Relaxed structures from a DFT study of interstitial H near the interface of Al2O3 on As-terminated In0.5Ga0.5As(001)

They can include metastable forms and reference structures, such as a clean host or a free molecule. Learned potentials proposed many of the starting structures, and made any amorphous part.

A periodic cell (Al58As56Ga24H5In24O81, charge -1), relaxed in HSE06:
248
Lattice="11.849 0 0 0 11.7451 0 -0.5169 -0.4714 31.2563" pbc="T T T"
As 3.926 4.764 0.038
As 1.001 0.651 0.268
As 8.204 7.616 0.312
As 8.317 1.309 0.412
As 10.672 4.676 0.422
H 5.24 5.447 0.363
As 0.627 6.361 0.479
As 3.585 9.331 0.604
As 9.79 9.45 0.705
H 9.27 2.409 0.81
In 6.05 2.646 1.211
In 5.904 8.655 1.54
In 0.076 2.655 1.637
Ga 2.807 11.453 1.613
Ga 2.667 5.723 1.828
Ga 9.065 5.777 1.909
In 0.012 8.447 1.927
Ga 8.978 11.392 2.023
As 4.332 1.299 2.902
As 7.437 4.176 2.993
As 4.283 7.132 3.152
As 10.324 1.269 3.314
As 1.536 4.09 3.29
As 7.365 10.028 3.288
As 1.532 10.05 3.294
As 10.225 7.168 3.526
Ga 3.018 2.66 4.591
Ga 8.778 2.731 4.591
In 5.826 5.571 4.571
In 5.754 11.616 4.596
Ga 2.934 8.569 4.678
In -0.035 5.554 4.797
Ga 8.738 8.61 4.816
In -0.045 11.484 4.802
As 1.61 1.25 6.144
As 7.404 1.273 6.096
As 4.282 4.142 6.139
As 7.35 7.072 6.149
As 4.248 10.099 6.14
As 10.11 4.147 6.178
As 1.547 7.119 6.169
As 10.139 10.069 6.235
In -0.066 2.691 7.576
In 5.852 2.705 7.638
Ga 2.89 5.63 7.586
Ga 8.759 5.665 7.618
In -0.085 8.567 7.643
In 5.814 8.605 7.611
Ga 2.897 11.528 7.646
Ga 8.762 11.574 7.606
As 4.247 1.256 9.133
As 10.151 1.269 9.067
As 1.486 4.204 9.063
As 7.397 4.222 9.114
As 4.212 7.12 9.068
As 10.119 7.133 9.107
As 1.495 10.073 9.106
As 7.403 10.1 9.081
Ga 2.849 2.752 10.537
Ga 8.797 2.755 10.521
In -0.147 5.632 10.545
Ga 2.843 8.563 10.543
In -0.121 11.55 10.549
In 5.769 5.678 10.577
Ga 8.763 8.65 10.56
In 5.842 11.541 10.608
As 1.433 1.341 11.998
As 7.427 1.355 12.029
As 1.418 7.12 12.008
As 7.352 7.183 12.014
As 4.242 10.008 12.002
As 4.179 4.202 12.069
As 10.134 4.16 12.057
As 10.136 10.122 12.051
Ga 2.843 -0.193 13.304
Ga 8.703 5.67 13.404
Ga 8.816 -0.059 13.492
Ga 2.719 5.631 13.494
In -0.137 8.61 13.502
In -0.123 2.745 13.611
In 5.842 2.795 13.553
In 5.8 8.597 13.602
As 4.169 1.228 14.8
As 1.457 10.223 14.815
As 4.045 7.09 14.944
As 10.007 7.115 14.871
As 7.444 10.243 14.897
As 7.338 4.395 15.056
As 10.158 1.32 15.166
As 1.407 4.223 15.155
Ga 2.875 8.839 16.269
Ga 8.817 8.757 16.313
In 5.655 -0.223 16.361
Ga 2.796 2.499 16.422
Ga 8.716 2.923 16.478
In 11.543 5.769 16.493
In 5.543 5.699 16.588
In -0.056 11.491 16.608
As 0.765 7.965 17.496
As 6.592 7.97 17.509
H 8.425 0.333 17.765
As 2.134 0.558 17.803
As 7.313 1.366 17.767
As 4.556 3.51 17.783
As 10.669 9.455 17.917
As 4.686 9.592 17.851
As 9.956 4.544 18.254
H 1.091 7.676 18.947
Al 2.974 3.989 19.438
O 9.58 -0.207 19.744
O 1.373 4.7 19.741
O 6.849 5.942 19.841
O -0.046 1.999 19.946
Al -0.202 3.785 19.865
Al 6.885 7.889 19.911
Al 8.602 5.759 19.998
Al 1.526 1.089 20.077
Al 7.425 1.78 20.194
O 6.91 9.663 20.187
O 4.503 0.401 20.316
O 8.738 7.536 20.41
Al 10.362 1.095 20.503
O 9.086 2.377 20.528
O 3.783 5.217 20.543
Al 8.301 10.718 20.517
O 2.706 2.533 20.631
Al 5.602 10.87 20.635
Al 4.464 2.017 20.748
O 6.071 2.834 20.71
Al 5.436 5.797 20.877
O 7.098 0.208 20.958
Al 2.092 5.893 21.024
O 5.411 7.565 21.078
O 1.064 -0.071 21.284
O 2.595 7.575 21.385
O 11.108 3.9 21.588
O 8.705 5.009 21.628
O 0.35 6.435 21.566
Al 9.786 8.305 21.679
O 11.485 8.936 21.836
O 9.084 9.938 21.894
Al 9.282 3.362 22.026
Al 4.101 8.37 22.002
O 4.695 10.088 22.015
O 10.447 0.803 22.28
O 6.193 5.173 22.4
Al 1.037 7.906 22.355
Al 0.572 10.451 22.372
O 4.372 2.722 22.477
Al 6.136 3.373 22.461
O 1.95 4.825 22.484
Al 0.145 5.043 22.609
O 7.749 2.598 22.672
Al 2.684 3.267 22.741
Al 7.867 5.942 22.945
O 9.221 7.226 22.999
O 1.87 9.452 23.01
Al 11.374 1.914 23.311
O 1.198 2.505 23.278
Al 9.653 10.922 23.25
Al 4.736 11.04 23.581
O 10.055 3.053 23.673
O 4.052 7.766 23.701
O 5.83 0.806 23.774
O 11.336 10.777 23.824
O 1.188 7.341 24.041
O 8.417 0.126 24.064
O 3.485 0.582 24.108
Al 7.384 1.574 24.084
O 7.025 7.124 24.196
O 6.074 3.189 24.31
O 11.371 5.237 24.282
O 8.253 4.905 24.415
O 6.071 10.082 24.372
Al 4.587 2 24.473
Al 2.52 8.616 24.538
O 8.964 9.525 24.515
O 3.185 3.365 24.599
Al 8.718 7.802 24.616
Al 5.338 7.213 24.767
O 3.698 10.026 24.828
Al 9.912 4.332 24.899
O -0.053 1.449 24.966
Al 7.636 10.538 24.981
Al 1.469 2.46 25.174
Al 6.634 4.627 25.158
O 5.082 5.51 25.282
Al 0.766 6.131 25.275
Al -0.187 -0.215 25.393
Al 2.959 -0.232 25.654
Al 3.534 4.679 25.806
O 7.757 1.683 25.921
O 2.425 5.98 25.884
O 1.297 10.82 25.936
O 9.454 7.081 25.973
Al 5.248 9.895 25.982
O 2.401 1.379 26.241
O 0.902 3.774 26.167
O 4.877 2.092 26.3
O 5.275 8.137 26.276
O 2.151 8.512 26.285
O 9.783 3.486 26.443
O 10.275 0.135 26.477
Al 9.415 1.715 26.636
O 7.028 10.286 26.604
O 6.785 4.111 26.804
O 0.222 6.796 26.814
O 4.362 11.191 26.835
Al 6.46 2.364 26.961
Al 10.537 7.614 27.21
O 11.08 9.319 27.241
Al 1.075 9.629 27.333
O 3.323 3.94 27.446
Al 2.063 7.057 27.432
Al 3.377 2.124 27.526
Al 1.067 3.757 27.913
Al 5.159 7.68 28.011
Al 10.558 10.882 27.973
O 3.757 6.634 28.166
Al 9.627 3.769 28.318
Al 7.604 10.085 28.272
O 9.258 2.006 28.389
Al 6.689 4.918 28.374
O 6.539 6.654 28.415
O 0.391 11.188 28.37
O 8.312 8.545 28.46
Al 4.675 -0.429 28.605
O 1.731 2.185 28.571
O 11.299 4.168 28.632
O 1.567 5.446 28.606
O 1.719 8.521 28.633
O 6.777 2.152 28.682
O 4.672 9.235 28.714
O 8.973 11.178 28.658
O 4.336 1.414 28.842
O 8.406 4.98 28.775
O 10.298 6.823 28.802
Al 3.509 5.051 28.97
O 6.469 11.275 28.998
O 5.265 4.249 29.124
Al 8.391 6.918 29.107
O 2.918 11.081 29.145
Al 7.935 0.854 29.249
Al 1.494 0.51 29.344
Al -0.147 5.787 29.326
Al 3.037 9.32 29.548
Al 5.34 2.553 29.811
H 9.526 9.416 30.546

A periodic cell (Al58As56Ga24H5In24O81, charge -1), relaxed in HSE06:
248
Lattice="11.849 0 0 0 11.7451 0 -0.5169 -0.4714 31.2563" pbc="T T T"
As 0.88 0.726 0.23
As 4.154 4.827 0.256
As 8.066 7.76 0.264
As 10.579 4.899 0.43
As 7.568 2.058 0.468
H 5.27 5.839 0.454
As 0.583 6.558 0.541
As 3.358 9.341 0.692
As 9.498 9.738 0.653
In 11.71 2.771 1.529
In 5.716 8.741 1.552
Ga 2.601 11.51 1.633
Ga 8.356 0.04 1.726
In 5.559 2.976 1.776
Ga 2.573 5.8 1.896
Ga 8.916 5.964 1.908
In 11.593 8.685 1.896
As 3.979 1.353 3.106
As 9.974 1.422 3.081
As 7.259 4.493 3.176
As 4.121 7.248 3.226
As 7.159 10.189 3.226
As 1.347 4.152 3.263
As 1.311 10.184 3.321
As 10.067 7.338 3.531
In 11.49 -0.058 4.649
Ga 8.604 2.897 4.559
In 5.578 -0.042 4.652
Ga 2.722 2.765 4.714
Ga 2.726 8.69 4.694
In 11.657 5.677 4.75
In 5.644 5.796 4.756
Ga 8.57 8.793 4.785
As 7.256 1.402 6.081
As 1.308 1.332 6.159
As 4.087 4.245 6.18
As 9.961 4.275 6.157
As 1.374 7.214 6.174
As 7.218 7.291 6.217
As 4.055 10.197 6.167
As 9.973 10.231 6.205
Ga 2.681 -0.114 7.633
Ga 8.601 -0.042 7.603
In 5.695 2.81 7.638
In 11.587 2.827 7.613
Ga 2.723 5.738 7.611
Ga 8.615 5.792 7.607
In 11.594 8.698 7.606
In 5.643 8.761 7.674
As 4.082 1.343 9.104
As 9.995 1.367 9.083
As 1.339 4.301 9.08
As 7.263 4.323 9.098
As 4.069 7.211 9.08
As 9.987 7.244 9.092
As 1.335 10.156 9.105
As 7.27 10.23 9.104
In 11.592 -0.099 10.548
Ga 2.72 2.84 10.532
Ga 8.656 2.854 10.52
In 11.566 5.741 10.54
Ga 2.704 8.651 10.54
In 5.691 -0.086 10.606
In 5.645 5.77 10.574
Ga 8.632 8.743 10.556
As 1.327 1.41 11.992
As 7.309 1.438 12.024
As 10.026 4.239 12.041
As 1.307 7.192 12.003
As 7.247 7.255 12.01
As 4.128 10.081 11.982
As 10.025 10.192 12.045
As 4.079 4.27 12.06
Ga 2.743 -0.13 13.294
Ga 8.609 5.734 13.395
Ga 8.706 0.008 13.475
Ga 2.626 5.702 13.476
In 11.608 8.676 13.494
In -0.218 2.825 13.591
In 5.75 2.874 13.556
In 5.697 8.679 13.584
As 4.107 1.266 14.775
As 1.378 10.26 14.797
As 3.96 7.159 14.921
As 9.926 7.161 14.863
As 7.357 10.3 14.888
As 10.082 1.367 15.132
As 1.341 4.277 15.128
As 7.283 4.444 15.054
Ga 8.734 8.801 16.291
Ga 2.812 8.901 16.274
In 5.582 -0.172 16.374
Ga 2.754 2.555 16.384
Ga 8.663 2.947 16.47
In 5.471 5.756 16.536
In 11.493 5.82 16.465
In -0.132 -0.21 16.572
As 0.697 8.015 17.485
As 6.541 7.994 17.493
H 8.405 0.336 17.741
As 2.099 0.565 17.705
As 4.572 3.547 17.684
As 7.294 1.373 17.78
As 10.594 9.501 17.888
As 4.649 9.618 17.861
As 10.003 4.514 18.235
H 1.003 7.709 18.937
Al 3.041 3.923 19.406
O 1.449 4.658 19.741
O 9.65 -0.201 19.77
Al -0.128 3.76 19.837
O 6.909 5.901 19.788
O 0.013 1.98 19.921
Al 6.947 7.851 19.877
Al 1.574 1.047 19.995
Al 8.658 5.714 19.958
Al 7.462 1.751 20.213
O 6.991 9.622 20.179
O 4.557 0.309 20.351
O 8.807 7.489 20.367
Al 10.424 1.108 20.517
O 2.779 2.431 20.485
O 9.129 2.373 20.504
O 3.855 5.139 20.534
Al 8.383 10.682 20.509
O 6.061 2.761 20.727
Al 5.686 10.811 20.659
Al 4.47 1.915 20.804
Al 5.501 5.74 20.829
O 7.172 0.163 20.967
Al 2.195 5.803 21.04
O 5.499 7.507 21.064
O 1.14 -0.122 21.211
O 2.711 7.485 21.416
O 11.181 3.869 21.57
O 8.746 4.984 21.597
O 0.468 6.388 21.571
Al 9.883 8.236 21.627
O -0.259 8.875 21.827
O 9.19 9.867 21.86
Al 9.34 3.352 22.002
Al 4.213 8.294 22.027
O 4.814 10.007 22.048
O 10.521 0.87 22.299
Al 0.701 10.403 22.313
O 6.229 5.125 22.364
Al 1.155 7.857 22.355
O 4.363 2.644 22.506
Al 6.155 3.326 22.463
O 2.002 4.698 22.501
O 7.8 2.574 22.628
Al 0.215 5.002 22.591
Al 7.876 5.919 22.897
O 9.312 7.156 22.949
Al 2.741 3.204 22.965
O 1.985 9.407 22.993
Al 9.76 10.804 23.234
Al 11.376 1.947 23.395
O 1.265 2.356 23.489
Al 4.862 10.954 23.608
O 5.948 0.741 23.736
O 10.104 3.15 23.67
O 4.162 7.688 23.73
O -0.384 10.789 23.751
O 8.503 0.001 23.974
Al 7.532 1.477 23.983
O 1.317 7.312 24.052
O 3.614 0.489 24.167
O 7.113 7.147 24.152
O 6.102 3.142 24.294
O -0.322 5.223 24.272
O 8.252 4.907 24.373
O 6.196 10.017 24.416
Al 4.721 1.888 24.521
Al 2.638 8.561 24.549
O 9.105 9.436 24.527
Al 8.832 7.714 24.571
O 3.294 3.279 24.723
Al 5.458 7.173 24.808
O 3.818 9.933 24.839
Al 9.954 4.529 24.856
Al 7.779 10.469 25.009
O -0.259 1.478 25.152
Al 6.713 4.516 25.19
Al 1.529 2.366 25.343
O 5.21 5.465 25.338
Al 0.894 6.114 25.275
Al -0.125 -0.319 25.37
Al 3.063 -0.356 25.687
O 8.071 1.719 25.721
O 9.644 6.861 25.84
Al 3.688 4.605 25.901
O 2.517 5.847 25.922
O 1.372 10.716 25.885
Al 5.392 9.832 26.035
O 2.509 1.252 26.311
Al 9.849 1.733 26.31
O 5.098 1.871 26.319
O 1.003 3.634 26.348
O 9.937 3.63 26.329
O 5.409 8.07 26.344
O 2.261 8.393 26.307
O 10.291 -0.108 26.382
O 7.151 10.32 26.629
Al 6.752 2.158 26.849
O 6.88 3.949 26.819
O 0.335 6.651 26.854
O 4.391 11.013 26.911
Al 10.624 7.461 27.177
O 11.166 9.159 27.178
Al 1.146 9.489 27.312
O 3.583 3.779 27.496
Al 2.167 6.905 27.486
Al 3.586 1.956 27.582
Al 10.613 10.717 27.89
O 9.743 1.992 28.078
Al 1.15 3.623 28.075
Al 9.808 3.792 28.125
Al 5.212 7.537 28.068
O 3.878 6.393 28.189
O 8.388 8.451 28.334
Al 7.666 10.042 28.336
O 0.444 11.056 28.319
Al 6.807 4.738 28.412
O 7.208 1.77 28.495
O 6.594 6.481 28.456
O 1.71 8.343 28.643
O 1.905 2.069 28.654
O -0.447 4.117 28.737
O 8.531 4.878 28.718
O 1.72 5.272 28.732
Al 4.697 11.045 28.697
O 9.092 11.104 28.674
O 10.358 6.731 28.781
O 4.527 8.978 28.793
O 4.549 1.199 28.875
Al 3.682 4.805 29.027
Al 8.438 6.858 29.085
O 6.361 10.809 29.146
Al 8.726 1.042 29.228
O 2.911 10.948 29.196
O 5.548 3.861 29.255
Al 1.514 0.386 29.35
Al -0.068 5.742 29.397
Al 2.954 9.178 29.621
Al 5.857 2.071 29.687
H 9.421 9.472 30.486
H 9.479 1.27 30.588

A periodic cell (Al116As112Ga48H9In48O162, charge +1), relaxed in HSE06:
495
Lattice="11.849 11.7451 0 -11.849 11.7451 0 -0.5169 -0.4714 31.2563" pbc="T T T"
As 4.152 4.709 0.189
As -10.911 12.476 0.218
As 0.939 12.462 0.223
As -4.156 13.507 0.183
As 7.949 13.809 0.237
As 4.161 16.47 0.198
As -3.721 7.712 0.289
As -3.723 19.485 0.265
As -1.206 4.812 0.396
H 5.255 5.738 0.387
As -1.175 16.587 0.393
H 5.26 17.504 0.391
As 0.669 6.463 0.482
As 0.68 18.25 0.48
As -8.368 9.349 0.625
As 3.462 9.351 0.629
As 9.608 9.69 0.646
H -3.33 14.714 0.571
As -2.212 9.63 0.676
In -6.052 8.689 1.548
In 5.79 8.721 1.545
In 0.014 14.507 1.538
In -0.049 2.74 1.567
Ga -9.206 11.455 1.606
Ga 2.678 11.477 1.613
In 5.735 14.689 1.662
Ga 8.526 11.746 1.751
In -6.243 14.738 1.79
Ga 2.624 5.702 1.905
Ga -2.833 5.901 1.889
In -0.093 8.56 1.896
Ga 2.638 17.461 1.898
Ga -2.826 17.693 1.859
In -0.154 20.346 1.885
Ga -3.153 11.54 2.018
As 4.132 13.062 3.011
As -4.466 4.393 3.125
As -7.767 13.026 3.056
As 10.087 13.126 3.116
As -1.718 13.166 3.143
As -4.449 16.137 3.108
As 4.19 7.187 3.169
As 7.246 10.167 3.202
As 4.192 18.934 3.187
As 1.418 4.098 3.297
As -4.637 10.093 3.298
As 1.412 10.127 3.303
As 1.43 15.859 3.299
As 1.392 21.864 3.306
As -1.691 7.276 3.519
As -1.703 19.028 3.522
In 5.662 11.661 4.643
Ga -3.166 14.565 4.63
Ga 8.695 14.562 4.603
In 5.712 5.715 4.688
Ga 2.813 8.627 4.694
In -0.23 11.595 4.697
In 11.585 11.607 4.671
In -6.201 11.665 4.687
Ga -9.022 14.46 4.721
Ga 2.864 14.462 4.689
In 5.719 17.454 4.696
Ga 2.804 20.375 4.692
In -0.12 5.63 4.783
Ga -3.182 8.696 4.83
Ga 8.645 8.75 4.775
In -0.124 17.383 4.776
As 4.136 10.152 6.146
As -10.442 13.015 6.149
As 1.434 13.031 6.141
As -4.529 13.091 6.111
As 7.321 13.09 6.092
As -1.816 4.225 6.172
As 4.179 4.202 6.171
As -4.568 7.189 6.198
As 1.456 7.168 6.179
As -7.728 10.144 6.164
As -1.798 10.174 6.221
As 10.041 10.177 6.21
As 4.179 15.948 6.173
As -1.815 15.978 6.173
As 1.45 18.914 6.18
As -4.564 18.955 6.162
In -0.176 2.767 7.614
Ga -3.167 5.729 7.643
Ga 2.799 5.694 7.628
In -0.172 8.645 7.632
In 5.72 8.692 7.647
Ga -3.17 11.643 7.64
Ga 8.67 11.648 7.627
In -0.167 14.513 7.608
Ga 2.796 17.437 7.626
Ga -3.175 17.493 7.628
In -0.185 20.396 7.622
In -6.131 8.692 7.659
Ga -9.093 11.576 7.662
Ga 2.772 11.576 7.653
In -6.088 14.516 7.669
In 5.769 14.508 7.657
As -4.524 4.27 9.121
As 1.407 4.252 9.082
As -1.797 7.201 9.103
As 4.139 7.178 9.081
As -10.451 10.108 9.12
As 1.41 10.113 9.118
As -4.52 10.166 9.103
As 7.328 10.165 9.097
As -7.702 13.047 9.119
As 4.153 13.048 9.116
As -1.778 13.078 9.085
As 10.064 13.073 9.086
As -4.522 16.027 9.115
As 1.405 15.999 9.083
As -1.802 18.949 9.099
As 4.135 18.919 9.084
Ga -3.125 14.558 10.547
Ga -3.126 2.806 10.553
Ga 2.777 2.799 10.56
In -0.22 5.695 10.557
In 5.701 5.733 10.59
Ga 2.773 8.61 10.569
Ga -3.154 8.7 10.582
Ga 8.691 8.703 10.581
In -6.096 11.603 10.618
In -0.192 11.603 10.562
In 5.755 11.6 10.615
In 11.65 11.603 10.564
Ga 2.78 14.543 10.557
In -0.224 17.443 10.554
In 5.701 17.474 10.589
Ga 2.767 20.354 10.569
As -4.551 7.217 12.021
As 1.364 7.154 12.02
As -7.669 10.049 12.009
As 4.183 10.049 12.01
As -10.472 13.116 12.006
As -4.486 13.137 12.032
As 1.38 13.116 12.006
As 7.361 13.132 12.036
As 1.36 18.898 12.021
As -4.551 18.964 12.022
As -1.768 4.207 12.063
As 4.126 4.244 12.073
As -1.771 10.163 12.058
As 10.075 10.163 12.061
As -1.769 15.955 12.063
As 4.126 15.988 12.073
Ga -9.059 11.586 13.328
Ga 2.791 11.586 13.328
Ga -3.195 5.706 13.423
Ga -3.196 17.452 13.424
Ga 2.674 5.666 13.514
In -0.187 8.649 13.511
Ga -3.091 11.721 13.506
Ga 8.757 11.719 13.51
Ga 2.673 17.411 13.512
In -0.188 20.395 13.512
In -0.166 2.785 13.615
In -6.101 8.636 13.605
In 5.749 8.636 13.608
In -0.166 14.531 13.613
In -6.057 14.578 13.56
In 5.792 14.577 13.56
As -10.429 10.239 14.831
As 1.421 10.238 14.831
As -7.707 12.995 14.807
As 4.142 12.995 14.807
As -1.876 7.144 14.876
As -4.449 10.261 14.904
As 7.4 10.261 14.909
As -1.877 18.889 14.878
As 4.01 7.124 14.954
As 4.009 18.87 14.952
As -4.544 4.41 15.062
As -4.543 16.155 15.063
As -1.715 1.336 15.157
As 1.385 4.238 15.157
As -1.714 13.081 15.154
As 1.385 15.983 15.155
Ga -3.068 8.774 16.32
Ga 8.781 8.774 16.323
Ga -9.006 8.862 16.301
Ga 2.842 8.862 16.302
In -6.226 11.542 16.38
In 5.621 11.542 16.382
Ga -9.068 14.265 16.434
Ga 2.782 14.266 16.433
Ga -3.148 2.932 16.473
In -0.326 5.789 16.486
Ga -3.146 14.676 16.472
In -0.324 17.535 16.485
In 5.514 5.716 16.583
In -11.934 11.51 16.623
In -0.085 11.51 16.622
In 5.513 17.462 16.581
As -5.277 7.974 17.515
As 0.734 7.983 17.507
As 6.57 7.973 17.515
As 0.735 19.728 17.507
H -3.419 12.071 17.735
H 8.427 12.072 17.734
As -9.72 12.309 17.794
As 2.129 12.309 17.791
As -4.528 13.106 17.763
As 7.318 13.108 17.763
As -7.275 15.251 17.775
As 4.575 15.253 17.771
As -1.21 9.467 17.924
As -7.164 9.595 17.875
As 4.683 9.595 17.876
As -1.208 21.211 17.927
As -1.861 4.512 18.248
As -1.858 16.256 18.246
H 1.049 7.684 18.957
H 1.052 19.427 18.957
Al 3.009 3.962 19.445
Al 3.011 15.707 19.444
O -2.246 11.513 19.742
O 9.599 11.514 19.738
O 1.409 4.67 19.755
O -4.967 5.907 19.829
O 1.412 16.416 19.754
O -4.968 17.653 19.83
Al -0.165 3.752 19.863
Al -4.932 7.852 19.908
Al 6.916 7.853 19.907
Al -0.162 15.498 19.862
O -0.004 1.965 19.964
Al -3.212 5.721 19.974
O -0.002 13.712 19.962
Al -3.213 17.466 19.966
Al -10.282 12.799 20.083
Al 1.57 12.801 20.08
O -4.905 9.624 20.187
O 6.941 9.624 20.189
Al -4.379 13.492 20.186
Al 7.467 13.493 20.186
O -7.327 12.111 20.312
O 4.521 12.111 20.309
O -3.075 7.494 20.401
O -3.075 19.239 20.397
Al -1.45 1.058 20.495
O -2.716 2.342 20.519
Al -3.518 10.681 20.513
Al 8.328 10.681 20.512
Al -1.446 12.803 20.497
O -2.713 14.087 20.518
O 3.823 5.174 20.563
Al -6.224 10.83 20.609
Al 5.622 10.83 20.609
O 3.826 16.919 20.561
Al -7.339 13.725 20.746
Al 4.509 13.723 20.749
O -9.102 14.254 20.672
O 2.748 14.253 20.669
O -5.739 14.548 20.705
O 6.107 14.549 20.706
Al -6.369 5.757 20.878
Al 5.477 5.757 20.877
O -4.725 11.919 20.944
O 7.121 11.919 20.943
Al 2.132 5.849 21.044
Al 2.137 17.594 21.044
O -6.393 7.522 21.089
O 5.454 7.521 21.09
O -10.724 11.629 21.284
O 1.125 11.631 21.281
O 2.632 7.529 21.405
O 2.637 19.273 21.407
O -0.698 3.869 21.59
O -3.1 4.967 21.602
O 0.393 6.392 21.601
O -0.693 15.612 21.591
O -3.096 16.71 21.592
O 0.398 18.136 21.6
Al -2.014 8.259 21.661
Al -2.014 20.004 21.657
O -0.314 8.893 21.847
O -0.312 20.634 21.848
O -2.717 9.888 21.878
O 9.132 9.887 21.874
Al -2.51 3.33 22.01
Al -7.704 8.329 22.005
Al 4.14 8.331 22.001
O -7.113 10.047 22.008
O 4.73 10.048 22.006
Al -2.507 15.075 22.009
O -1.354 0.746 22.275
O -1.351 12.497 22.277
O -5.601 5.135 22.405
Al 1.078 7.857 22.386
Al 0.639 10.405 22.362
O -5.598 16.88 22.404
Al 1.082 19.6 22.387
Al 0.64 22.147 22.365
O 1.993 4.767 22.497
O -7.421 14.408 22.492
O 4.427 14.405 22.494
Al -5.66 15.078 22.455
Al 6.188 15.079 22.457
O 1.998 16.51 22.496
Al 0.196 4.988 22.627
O -4.046 14.304 22.644
O 7.801 14.301 22.646
Al 0.203 16.733 22.626
Al 2.716 3.193 22.697
Al 2.72 14.938 22.705
Al -3.918 5.9 22.917
Al -3.914 17.643 22.904
O -2.578 7.178 22.986
O -9.925 9.402 23.028
O 1.922 9.404 23.026
O -2.588 18.924 22.981
Al -2.116 10.866 23.217
Al 9.733 10.867 23.212
Al -0.428 1.852 23.316
O 1.246 2.431 23.286
Al -0.427 13.603 23.319
O 1.25 14.173 23.293
Al -7.051 10.989 23.568
Al 4.793 10.986 23.57
O -1.741 3.002 23.665
O -7.743 7.732 23.712
O 4.098 7.737 23.709
O -1.74 14.752 23.667
O -0.443 10.742 23.817
O -5.95 12.503 23.754
O 5.895 12.495 23.757
O -0.446 22.481 23.817
O -3.376 11.778 24.021
O 8.469 11.771 24.015
Al -4.371 13.238 24.012
Al 7.474 13.233 24.014
O 1.236 7.3 24.085
O -8.304 12.268 24.103
O 3.54 12.269 24.108
O 1.243 19.042 24.086
O -4.762 7.045 24.241
O -0.401 5.174 24.315
O -5.721 14.912 24.312
O 6.125 14.903 24.311
O -0.392 16.921 24.312
O -4.767 18.769 24.256
O -3.523 4.861 24.38
O -5.72 10.016 24.365
O 6.125 10.005 24.36
Al -7.21 13.7 24.419
Al 4.64 13.695 24.425
O -3.517 16.606 24.364
Al -9.267 8.572 24.548
Al 2.577 8.578 24.546
O -2.807 9.445 24.521
O 9.039 9.434 24.519
O 3.224 3.3 24.594
Al -3.048 7.724 24.622
O 3.228 15.046 24.6
Al -3.048 19.459 24.623
Al -6.461 7.184 24.778
Al 5.378 7.193 24.778
O -8.085 9.977 24.838
O 3.761 9.98 24.841
Al -1.884 4.287 24.887
Al 7.704 10.447 24.944
Al -1.88 16.048 24.881
O -0.016 1.407 24.991
Al -4.142 10.455 24.952
O -0.024 13.163 25
Al -5.167 4.646 25.089
Al -5.171 16.423 25.064
Al 1.538 2.4 25.18
O 5.093 5.487 25.244
Al 1.541 14.148 25.188
Al 0.824 6.083 25.315
O 5.109 17.226 25.255
Al 0.83 17.829 25.32
Al -11.972 11.472 25.388
Al -0.121 11.479 25.386
Al -8.827 11.457 25.649
Al 3.024 11.461 25.659
Al 3.59 4.615 25.783
O -3.942 13.429 25.805
O 7.902 13.417 25.805
Al 3.599 16.357 25.794
O 2.481 5.912 25.937
O -10.49 10.75 25.929
O 1.357 10.757 25.934
O 2.489 17.655 25.94
O -2.28 7 25.965
Al -6.538 9.849 25.976
Al 5.313 9.854 25.978
O -2.265 18.725 25.953
O 1.001 3.694 26.219
O -6.906 13.737 26.25
O 1.002 15.444 26.222
O -6.523 8.093 26.308
O 5.315 8.098 26.308
O 2.223 8.451 26.302
O -9.387 13.055 26.259
O 2.463 13.058 26.27
O 4.942 13.73 26.253
O 2.234 20.19 26.305
O -1.981 3.456 26.44
O -1.976 15.214 26.434
O -1.513 11.806 26.477
O 10.338 11.802 26.48
Al -2.322 1.671 26.598
O -4.747 10.253 26.59
O 7.104 10.251 26.582
Al -2.307 13.43 26.576
Al -5.29 14.127 26.721
Al 6.558 14.094 26.745
O -5.023 15.886 26.718
O 6.824 15.856 26.739
O 0.309 6.702 26.909
O -7.433 11.123 26.858
O 4.415 11.118 26.866
O 0.312 18.452 26.91
Al -1.243 7.552 27.234
Al -1.248 19.3 27.233
O -0.699 9.253 27.261
Al 1.141 9.567 27.332
O -0.693 20.998 27.259
Al 1.145 21.306 27.329
O 3.512 3.863 27.433
O 3.51 15.605 27.443
Al 2.158 7.006 27.451
Al -8.353 13.79 27.506
Al 3.507 13.785 27.521
Al 2.165 18.742 27.46
Al 1.112 3.657 27.956
Al -6.63 7.624 28.041
Al 5.208 7.635 28.041
Al -1.216 10.828 27.972
Al 10.636 10.828 27.98
Al 1.125 15.407 27.959
O 3.833 6.546 28.243
Al 7.698 10.029 28.241
O 3.844 18.284 28.25
Al -2.154 3.714 28.291
Al -5.086 4.85 28.337
Al -4.169 10.029 28.251
Al -2.148 15.478 28.275
Al -5.084 16.63 28.311
O -2.471 1.941 28.365
O -5.252 6.585 28.428
O 6.599 6.613 28.417
O -3.469 8.484 28.427
O 8.419 8.482 28.38
O -11.373 11.125 28.371
O 0.467 11.129 28.374
O -2.478 13.697 28.353
O -4.953 13.823 28.403
O 6.902 13.782 28.413
O 1.856 2.13 28.597
O 1.787 8.458 28.643
Al -7.097 11.234 28.614
Al 4.758 11.226 28.628
O 1.856 13.877 28.607
O 1.799 20.204 28.645
O -0.49 4.111 28.66
O 1.696 5.28 28.7
O -2.802 11.129 28.687
O 9.056 11.126 28.7
O -0.485 15.855 28.659
O -3.382 16.671 28.745
O 1.698 17.034 28.699
O -3.379 4.92 28.751
O -1.504 6.768 28.825
O -7.12 9.175 28.769
O 4.711 9.171 28.778
O -1.498 18.507 28.823
Al 3.603 4.908 28.942
O -7.396 13.103 28.881
O 4.458 13.088 28.888
O -5.299 11.218 28.989
O 6.555 11.184 28.992
Al 3.623 16.642 28.961
Al -3.408 6.861 29.092
Al -3.844 12.576 29.113
Al -3.396 18.622 29.091
O 2.985 11.047 29.177
O -8.853 11.051 29.179
Al 7.998 12.558 29.186
O 5.429 15.848 29.204
O -6.424 15.893 29.185
Al -0.076 5.738 29.316
Al -10.288 12.206 29.335
Al 1.561 12.207 29.336
Al -0.068 17.484 29.314
Al -8.768 9.287 29.57
Al 3.067 9.287 29.574
Al -6.211 14.164 29.633
Al 5.672 14.104 29.68
H -2.425 9.537 30.512
H -2.35 21.179 30.471
